Relaxed surfaces of AlOSi2N3 (P63/m)

Miller indices refer to the conventional cell with roughly a = 13.3 Å, c = 2.9 Å. A slab's termination, or an adsorbate's site, needn't be the most stable one. Unless it was free, the lattice is the bulk crystal's, which may come from another functional.

A (0001) slab (24 Al, 72 N, 24 O and 48 Si atoms), relaxed in r2SCAN:
168
Lattice="13.309 0 0 -6.6545 11.5259 0 0 0 24.178" pbc="T T F"
N 8.559 0.12 6.592
N 2.479 4.054 6.592
N 8.926 7.353 6.592
O 11.195 1.001 6.948
O 1.924 1.331 6.948
O 6.845 9.194 6.948
N 6.306 1.753 6.962
N 8.637 4.585 6.962
N 5.02 5.188 6.962
Al 1.096 2.831 7.075
Al -4.751 9.161 7.075
Al 3.655 11.06 7.075
Si 7.884 1.569 7.164
Si 4.071 3.913 7.164
N 0.039 4.708 7.163
Si 1.571 5.311 7.245
Si 8.008 6.044 7.164
Si -2.841 7.51 7.245
N -2.597 9.138 7.163
N 2.558 9.206 7.163
Si 1.27 10.231 7.245
Al 2.646 0.458 8.243
Al 11.59 2.063 8.243
Al 5.728 9.006 8.243
N 4.449 0.108 8.323
N 10.991 3.799 8.323
N 4.524 7.619 8.323
Si 5.433 1.513 8.365
Si 9.282 3.948 8.365
Si -1.163 5.032 8.396
Si 5.248 6.065 8.365
N 1.932 6.477 8.412
N -2.012 6.614 8.412
Si 2.878 8.003 8.396
Si -1.715 10.017 8.396
N 0.08 9.961 8.412
N 8.734 2.285 8.463
O 0.052 2.365 8.47
N 4.266 2.82 8.463
N 6.963 6.422 8.463
O -4.633 10.299 8.47
O 4.581 10.389 8.47
N 2.191 4.009 9.75
N -4.278 7.624 9.75
N 2.087 11.419 9.75
O 2.111 1.11 9.871
O 11.292 1.274 9.871
N 6.403 1.538 9.881
Si 8.14 1.521 9.903
Al 1.07 2.552 9.894
Si 3.902 3.716 9.903
N 8.776 4.776 9.881
N -0.261 5.171 9.921
N 4.785 5.212 9.881
Si 1.442 5.551 9.914
Si 7.922 6.289 9.903
Si -2.568 7.502 9.914
N 2.307 8.714 9.921
O 6.56 9.143 9.871
N -2.046 9.167 9.921
Al -4.979 9.323 9.894
Si 1.126 9.999 9.914
Al 3.909 11.176 9.894
Al 2.754 0.325 11.309
Si 5.47 1.475 11.335
Al 11.65 2.222 11.309
N 8.716 2.339 11.339
N 4.322 2.809 11.339
Si 9.297 4 11.335
Si 5.197 6.052 11.335
N 6.926 6.379 11.339
Al 5.559 8.978 11.309
N 4.535 0.046 11.384
O 0.127 2.377 11.381
N 11.002 3.904 11.384
Si -1.222 5.223 11.372
N 1.854 6.362 11.38
N -2.072 6.74 11.38
N 4.427 7.575 11.384
Si 2.742 7.856 11.372
Si -1.52 9.972 11.372
N 0.218 9.95 11.38
O -4.659 10.228 11.381
O 4.532 10.447 11.381
O 2.122 1.079 12.797
O 11.314 1.298 12.797
N 6.436 1.575 12.798
Si 8.175 1.554 12.806
Si 3.913 3.67 12.806
N 2.228 3.95 12.794
N 8.727 4.786 12.798
N -0.271 5.147 12.839
N 4.801 5.164 12.798
Si 1.458 5.474 12.843
Si 7.876 6.303 12.806
Si -2.643 7.526 12.843
N -4.347 7.622 12.794
N 2.332 8.717 12.839
O 6.528 9.149 12.797
N -2.061 9.187 12.839
Si 1.185 10.051 12.843
N 2.119 11.48 12.794
Al 1.095 2.548 12.869
Al -4.996 9.303 12.869
Al 3.9 11.201 12.869
Al 2.745 0.349 14.284
Si 5.529 1.527 14.264
Al 11.634 2.203 14.284
O 0.095 2.383 14.307
N 8.7 2.359 14.257
N 4.347 2.812 14.257
Si 9.222 4.024 14.264
Si -1.267 5.237 14.275
Si 5.213 5.975 14.264
N 1.869 6.314 14.297
N 6.916 6.355 14.257
N -2.121 6.75 14.297
Si 2.753 7.81 14.275
Al 5.584 8.974 14.284
Si -1.485 10.005 14.275
N 0.252 9.988 14.297
O -4.638 10.252 14.307
O 4.543 10.416 14.307
N 4.568 0.107 14.428
N 10.933 3.902 14.428
N 4.463 7.517 14.428
O 2.074 1.137 15.708
O 11.287 1.227 15.708
N -0.309 5.104 15.715
N 2.388 8.706 15.715
N -2.08 9.241 15.715
O 6.603 9.161 15.708
Si 8.37 1.509 15.782
N 6.575 1.565 15.766
Si 3.777 3.523 15.782
N 8.666 4.911 15.766
N 4.723 5.049 15.766
Si 1.406 5.461 15.813
Si 7.817 6.494 15.782
Si -2.628 7.577 15.813
Si 1.222 10.013 15.813
Al 0.926 2.52 15.935
N 2.131 3.907 15.855
N -4.336 7.727 15.855
Al -4.935 9.463 15.935
Al 4.009 11.068 15.935
N 2.206 11.418 15.855
Si 5.385 1.295 16.933
Si 9.495 4.016 16.933
Si 5.083 6.215 16.933
N 4.097 2.32 17.015
N 9.251 2.388 17.015
Si -1.354 5.482 17.014
N 6.616 6.818 17.015
Si 2.584 7.612 17.014
Si -1.23 9.957 17.014
Al 2.999 0.466 17.103
Al 11.406 2.364 17.103
Al 5.559 8.695 17.103
O -0.19 2.331 17.23
N 1.635 6.338 17.216
N -1.983 6.941 17.216
N 0.348 9.773 17.216
O 4.731 10.195 17.23
O -4.54 10.525 17.23
N -2.271 4.173 17.586
N 4.176 7.472 17.586
N -1.905 11.406 17.586

A (11-20) slab (12 Al, 36 N, 12 O and 24 Si atoms), relaxed in r2SCAN with the first 36 atoms held:
84
Lattice="2.9309 0 0 0 23.0518 0 0 0 27.0013" pbc="T T F"
N 2.198 8.753 11.195
N 2.198 19.132 11.198
N 2.198 3.954 11.258
O 2.198 1.084 11.395
N 2.198 11.491 11.392
N 0.733 13.906 11.422
N 2.198 16.332 11.422
O 0.733 21.771 11.509
N 0.733 6.366 11.626
Al 2.198 20.816 11.82
Si 2.198 5.494 12.006
Si 2.198 13.103 11.969
Si 2.198 17.827 12.305
Al 2.198 2.573 12.405
Si 2.198 10.073 12.351
N 0.733 9.967 13.297
N 0.733 17.899 13.274
O 0.733 2.365 13.387
O 2.198 20.687 13.614
N 2.198 5.153 13.727
N 2.198 13.085 13.705
Al 0.733 20.478 14.597
Si 0.733 5.225 14.697
Si 0.733 12.978 14.65
Si 0.733 9.949 15.032
Si 0.733 17.558 14.995
Al 0.733 2.236 15.181
N 2.198 16.686 15.375
O 2.198 1.281 15.492
N 0.733 6.719 15.58
N 2.198 9.146 15.58
N 0.733 11.561 15.609
O 0.733 21.968 15.606
N 0.733 19.097 15.744
N 0.733 3.92 15.804
N 0.733 14.298 15.806
O 2.198 8.925 6.959
N 2.198 1.567 7.086
N 2.198 16.573 7.092
Si 0.733 1.425 7.786
Al 0.733 8.917 7.762
Si 0.733 16.626 7.831
Si 0.733 21.393 8.747
N 2.198 5.059 8.781
N 2.198 20.518 8.833
Si 0.733 5.925 8.859
O 2.198 12.699 8.887
N 0.733 22.997 8.916
O 0.733 10.315 8.993
N 0.733 18.1 8.994
N 0.733 7.538 9.103
Al 0.733 13.663 9.093
N 0.733 15.383 9.164
N 0.733 2.611 9.276
Si 2.198 18.782 9.493
Si 2.198 3.432 9.62
Al 2.198 11.034 9.617
Al 0.733 0.419 10.65
Si 0.733 7.907 10.774
Si 0.733 15.634 10.804
Si 2.198 7.418 16.197
Si 2.198 15.145 16.228
Al 2.198 22.633 16.352
Al 0.733 12.018 17.384
Si 0.733 19.62 17.382
Si 0.733 4.27 17.508
N 2.198 20.441 17.726
N 2.198 7.669 17.837
Al 2.198 9.389 17.908
N 2.198 15.514 17.899
N 2.198 4.952 18.007
O 2.198 12.737 18.008
N 2.198 0.055 18.086
O 0.733 10.353 18.114
Si 2.198 17.126 18.142
N 0.733 2.534 18.168
N 0.733 17.993 18.22
Si 2.198 1.659 18.254
Si 2.198 6.425 19.17
Al 2.198 14.135 19.239
Si 2.198 21.627 19.216
N 0.733 6.479 19.909
N 0.733 21.485 19.915
O 0.733 14.127 20.043

A (10-10) slab (6 Al, 18 N, 6 O and 12 Si atoms), relaxed in r2SCAN:
42
Lattice="2.9309 0 0 0 13.309 0 0 0 25.3766" pbc="T T F"
N 0.733 4.495 6.818
Al 0.733 2.969 7.593
O 2.198 2.025 7.983
Si 0.733 5.396 8.147
O 2.198 11.093 8.262
N 2.198 6.417 8.422
Al 0.733 11.54 8.987
Si 2.198 7.896 9.1
O 0.733 0.053 9.304
Al 2.198 1 9.479
N 0.733 8.588 9.53
N 0.733 4.289 9.632
Si 2.198 3.887 10.54
N 0.733 11.053 10.813
N 2.198 2.206 10.858
Si 0.733 9.431 11.135
N 2.198 8.793 11.826
N 2.198 4.751 12.06
Si 0.733 12.159 12.085
N 2.198 13.108 12.124
Si 2.198 1.527 12.425
Si 0.733 5.128 12.951
N 0.733 1.903 13.317
N 0.733 6.855 13.253
Si 2.198 7.804 13.292
N 0.733 11.17 13.55
Si 2.198 10.533 14.241
N 0.733 4.449 14.519
N 2.198 8.91 14.563
Si 0.733 2.767 14.836
N 2.198 2.365 15.744
N 2.198 11.376 15.847
Al 0.733 5.654 15.897
O 2.198 6.601 16.073
Si 0.733 12.068 16.277
Al 2.198 8.423 16.39
N 0.733 0.238 16.955
O 0.733 8.87 17.115
Si 2.198 1.259 17.23
O 0.733 4.629 17.394
Al 2.198 3.685 17.783
N 2.198 2.159 18.559

A (11-21) slab (24 Al, 72 N, 24 O and 48 Si atoms), relaxed in r2SCAN with the first 66 atoms held:
168
Lattice="13.6279 0 0 -5.8685 12.2996 0 0 0 24.4787" pbc="T T F"
N 4.912 0.441 10.641
N 7.823 7.204 10.64
Si 8.782 2.112 10.71
O 0.584 2.957 10.72
N -1.776 4.595 10.665
Si 2.247 6.285 10.691
N 5.411 8.513 10.719
Al -4.07 10.328 10.669
N 1.302 11.073 10.731
Si 4.623 4.373 10.845
Si -1.794 8.461 10.83
Al 11.074 0.142 10.905
Al 3.184 0.857 10.891
Si 10.184 4.837 10.966
Si 3.767 8.926 10.952
N 7.087 2.226 11.066
Al -1.169 2.971 11.127
N 2.978 4.786 11.078
Si 6.142 7.014 11.105
N -3.462 8.703 11.132
O 7.806 10.341 11.076
Si -0.393 11.187 11.087
N 9.346 0.559 11.156
N 0.567 6.095 11.157
O -3.451 11.699 11.615
N 9.632 3.323 11.66
N 2.934 7.573 11.651
Al 1.858 3.578 11.791
Si 9.085 7.563 11.811
Si 2.541 11.601 11.844
O 2.844 2.107 12.107
N 3.67 10.278 12.072
N 9.947 6.097 12.154
N -0.927 8.201 12.324
N 5.35 4.02 12.407
O 6.176 12.191 12.372
Si 6.479 2.696 12.635
Si -0.065 6.735 12.668
Al 7.162 10.72 12.688
N 6.086 6.725 12.828
N -0.612 10.975 12.819
O -1.157 2.599 12.864
N 5.543 1.44 13.323
N -1.146 5.595 13.347
N 8.453 8.203 13.322
Si 9.413 3.111 13.392
O 1.214 3.956 13.402
Si 2.878 7.284 13.373
N 6.042 9.512 13.401
Al -3.439 11.327 13.352
N 1.933 12.072 13.413
Si 5.253 5.372 13.527
Si -1.164 9.461 13.512
Al 11.704 1.141 13.587
Al 3.815 1.856 13.574
Si 10.814 5.836 13.649
Si 4.397 9.925 13.634
N 7.718 3.225 13.748
N 9.976 1.558 13.838
Al -0.538 3.97 13.809
N 3.609 5.785 13.76
N 1.197 7.094 13.839
Si 6.773 8.013 13.788
N -2.831 9.702 13.814
O -5.192 11.341 13.759
Si 0.238 12.186 13.769
N -2.081 6.156 6.977
O 5.296 9.812 7.282
N 3.9 1.683 7.445
O 10.943 0.536 7.502
N 4.924 4.483 7.534
Si 5.142 0.637 7.635
Si -1.508 4.823 7.612
Al 6.152 8.332 7.653
N -2.302 9.023 7.714
N -1.474 11.487 7.733
N 11.182 3.425 7.798
N 4.587 7.295 7.778
O -0.051 1.85 7.991
N 6.96 6.592 8.022
Al 4.709 11.238 8.016
Si 4.016 3.276 8.142
Si -2.439 7.377 8.079
Al -4.191 9.222 8.165
N 0.611 9.69 8.175
Al -3.046 12.281 8.229
Al 11.909 1.689 8.264
N 2.292 3.646 8.276
Si 5.45 5.826 8.316
N 2.829 11.566 8.31
Si 8.202 0.811 8.395
Si 1.579 5.091 8.371
N 9.514 7.442 8.355
Si -1.021 9.938 8.369
N 6.543 1.163 8.452
Si 9.719 3.691 8.533
Si 3.228 7.817 8.464
O 7.541 9.298 8.469
N -0.083 4.999 8.572
O -3.99 10.859 8.915
N 8.95 2.25 8.956
N 2.208 6.54 8.955
Al 1.127 2.414 9.05
Si 8.303 6.566 9.056
Si 1.767 10.365 9.111
N 3.027 9.181 9.424
O 2.201 1.071 9.473
N 9.236 4.996 9.462
N -1.56 7.198 9.665
O 5.517 11.181 9.701
N 4.638 2.97 9.825
Al 6.582 9.76 9.921
Si 5.81 1.746 10.027
O 11.769 1.642 10.143
N 5.419 5.73 10.149
Si -0.723 5.79 10.062
N -1.292 10.006 10.19
O 3.119 0.356 14.336
N 10.312 4.292 14.288
N 3.601 8.568 14.329
Si -3.885 8.507 14.417
Si 9.079 0.252 14.452
Al 2.438 4.538 14.558
N 4.382 11.328 14.654
O 3.503 3.117 14.778
N -3.047 7.1 14.814
O 12.687 0.927 15.006
N -0.216 9.301 15.017
N 5.993 5.117 15.055
Si 7.253 3.932 15.368
Si 0.717 7.732 15.423
Al 7.893 11.884 15.428
N 6.812 7.757 15.524
N 0.07 12.048 15.523
O -0.618 3.439 15.564
N 9.103 9.299 15.907
Si -0.699 10.606 15.946
N 8.346 0.835 16.026
O 1.479 5 16.01
Si 5.792 6.481 16.015
Si 6.686 1.188 16.083
Si 10.042 4.36 16.11
N -0.494 6.856 16.124
Si 7.441 9.207 16.107
Al 2.98 0.309 16.215
Al 12.066 2.017 16.25
N 6.191 2.732 16.168
Si 3.57 8.471 16.163
N 6.728 10.652 16.203
N 8.409 4.608 16.303
Al -0.417 5.076 16.314
Si 5.004 11.021 16.337
Si -2.169 6.921 16.4
O 1.312 0.148 16.487
Al 4.311 3.059 16.463
N 2.06 7.706 16.456
N 10.494 2.811 16.746
N 4.433 7.003 16.701
N -2.162 10.873 16.681
Si 9.746 1.361 16.844
N -2.305 5.275 16.764
Al 2.868 5.966 16.826
Si -3.1 9.475 16.866
N 4.096 9.815 16.945
N 10.988 0.315 17.034
O 3.946 1.462 16.977
O 3.724 4.486 17.197
N -2.527 8.142 17.502
